Relaxed structures from a DFT study of the etch step (*N)2(*NH)Si(NH2) + HF(g) → (*N)(*NH)SiF(NH2) + *NH (HF breaking the Si-N back bond (to *N), with a neighbouring group of the surface as the proton's relay) on β-Si3N4(0001) with 6.0 NH2 and 6.0 NH per nm²

They can include metastable forms and reference structures, such as a clean host or a free molecule. Learned potentials proposed many of the starting structures, and made any amorphous part.

A slab (FH46N69Si45), relaxed in r2SCAN+rVV10 with the first 60 atoms held:
161
Lattice="13.1581 0 0 -6.5791 11.3953 0 0 0 25" pbc="T T F"
H 10.907 0.976 6
H 6.859 1.361 6
H 1.971 1.461 6
H 4.328 4.775 6
H 0.28 5.159 6
H 8.55 5.26 6
H -2.251 8.573 6
H 6.859 8.958 6
H 1.971 9.058 6
H 4.546 1.866 6.36
H -0.657 2.727 6.36
H 9.268 3.005 6.359
H -2.033 5.664 6.36
H 5.922 6.525 6.36
H 2.69 6.803 6.359
H 4.546 9.463 6.36
H -0.657 10.323 6.36
H -3.89 10.602 6.359
N 8.772 0 7.197
Si 10.487 0.212 7.197
Si 7.731 1.378 7.197
Si 1.52 2.207 7.197
N -0.203 2.392 7.197
N 4.609 2.426 7.197
N 8.752 2.779 7.197
N 2.193 3.798 7.197
Si 3.908 4.011 7.197
Si 1.152 5.177 7.197
Si 8.099 6.006 7.197
N -1.97 6.225 7.197
N 6.376 6.19 7.197
N 2.173 6.577 7.197
N -4.386 7.597 7.197
Si -2.672 7.809 7.197
Si 7.731 8.975 7.197
Si 1.52 9.804 7.197
N -0.203 9.989 7.197
N 4.609 10.023 7.197
N -4.406 10.375 7.197
N 4.386 0 8.649
N 10.985 1.02 8.649
N 1.97 1.372 8.649
N 6.782 1.406 8.649
Si 5.059 1.591 8.649
Si -1.152 2.42 8.649
Si 9.251 3.586 8.649
N -2.193 3.798 8.649
N 4.406 4.818 8.649
N 0.203 5.205 8.649
N 8.549 5.171 8.649
Si -1.52 5.39 8.649
Si 5.427 6.218 8.649
Si 2.672 7.384 8.649
N 4.386 7.597 8.649
N -2.173 8.617 8.649
N 1.97 8.969 8.649
N 6.782 9.003 8.649
Si 5.059 9.188 8.649
Si -1.152 10.017 8.649
Si -3.908 11.183 8.649
N 8.773 0.015 10.139
Si 10.498 0.214 10.114
Si 7.73 1.4 10.106
Si 1.507 2.213 10.095
N -0.218 2.416 10.112
N 4.6 2.413 10.092
N 8.762 2.795 10.098
N 2.186 3.804 10.148
Si 3.904 4.002 10.109
Si 1.154 5.196 10.113
Si 8.077 5.99 10.106
N -1.963 6.212 10.091
N 6.35 6.163 10.102
N 2.179 6.596 10.094
N 8.768 7.573 10.131
Si -2.672 7.797 10.099
Si 7.745 8.964 10.093
Si 1.51 9.817 10.097
N -0.214 9.99 10.093
N 4.62 10.021 10.094
N -4.349 10.32 10.067
N 1.916 1.275 11.456
Si 2.687 7.427 11.534
N 1.964 8.991 11.548
N 6.802 9.008 11.544
Si 5.09 9.186 11.545
Si -3.889 11.148 11.525
N 11.003 1.015 11.582
N 6.777 1.449 11.561
Si 5.049 1.595 11.559
Si -1.14 2.428 11.58
Si 9.251 3.602 11.559
N 4.364 4.797 11.583
N 0.21 5.25 11.577
N 8.527 5.167 11.562
Si -1.516 5.396 11.556
Si 5.402 6.191 11.564
N 4.401 7.603 11.628
N -2.175 8.603 11.553
Si -1.159 10 11.553
N -2.184 11.391 11.641
N -2.189 3.803 11.652
H 1.107 1.171 12.061
N 4.457 2.441 12.927
N 8.755 2.724 12.941
N 6.415 6.209 12.938
N -2.061 6.258 12.919
N 2.221 6.572 12.922
N -0.155 10.006 12.935
N 4.577 10.048 12.932
N -4.445 10.339 12.917
Si 10.471 0.209 13.03
Si 7.712 1.369 13.017
Si 3.816 4.021 13.05
Si 8.11 6.01 13.019
Si -2.702 7.841 13.019
Si 7.713 8.969 13.021
Si 1.539 9.808 13.016
N -0.22 2.37 13.054
Si 1.112 5.295 13.055
N 8.762 0.01 13.174
N 8.757 7.602 13.185
N 2.101 3.905 13.373
H 3.982 1.783 13.535
H 9.482 2.739 13.65
H -2.45 5.624 13.615
H 2.982 6.508 13.595
H 6.069 6.875 13.628
H 4.192 9.411 13.628
H -0.505 10.67 13.624
H -0.982 2.312 13.736
H -3.842 10.496 13.717
Si 1.166 2.635 14.022
F 2.165 1.397 14.287
N 6.689 1.311 14.405
N 4.353 4.914 14.431
N 8.661 5.179 14.435
H -0.588 6.156 14.42
N -2.234 8.707 14.435
N 6.718 8.89 14.433
N 2.107 8.994 14.431
N 10.893 1.027 14.506
H 5.972 2.019 14.49
H 5.344 5.074 14.539
N 0.117 5.432 14.462
H 8.299 4.249 14.592
H 1.805 8.042 14.578
H -1.254 8.901 14.578
H 6.089 9.661 14.6
H 11.813 0.94 14.92
H 10.192 0.933 15.227
H 7.134 1.111 15.289
H 3.916 4.646 15.302
H 0.671 5.513 15.306
H 8.615 5.734 15.278
H -2.689 8.416 15.288
H 7.231 8.656 15.272
H 2.054 9.539 15.279
N 0.529 2.717 15.619
H -0.066 3.492 15.864
H 1.106 2.416 16.387
